Relaxed surfaces of SrP2F12 (P-4m2)

Miller indices refer to the conventional cell with roughly a = 5.5 Å, c = 7.7 Å. A slab's termination, or an adsorbate's site, needn't be the most stable one. Unless it was free, the lattice is the bulk crystal's, which may come from another functional.

A (001) slab (24 F, 4 P and 2 Sr atoms), relaxed in r2SCAN+rVV10:
30
Lattice="5.287 0 0 0 5.287 0 0 0 29.6778" pbc="T T F"
F 2.644 0 7.684
P 2.644 0 9.235
F 1.492 1.133 9.335
F 3.795 1.133 9.335
F 1.492 4.154 9.335
F 3.795 4.154 9.335
F 2.644 0 10.94
Sr 0 0 11.176
F 0 2.644 11.409
F 1.133 1.493 13.015
F 4.154 1.493 13.015
F 1.133 3.794 13.015
F 4.154 3.794 13.015
P 0 2.644 13.112
F 0 2.644 14.666
F 2.644 0 15.012
P 2.644 0 16.566
F 1.493 1.133 16.663
F 3.794 1.133 16.663
F 1.493 4.154 16.663
F 3.794 4.154 16.663
F 2.644 0 18.269
Sr 0 0 18.502
F 0 2.644 18.738
F 1.133 1.492 20.342
F 4.154 1.492 20.342
F 1.133 3.795 20.342
F 4.154 3.795 20.342
P 0 2.644 20.443
F 0 2.644 21.994
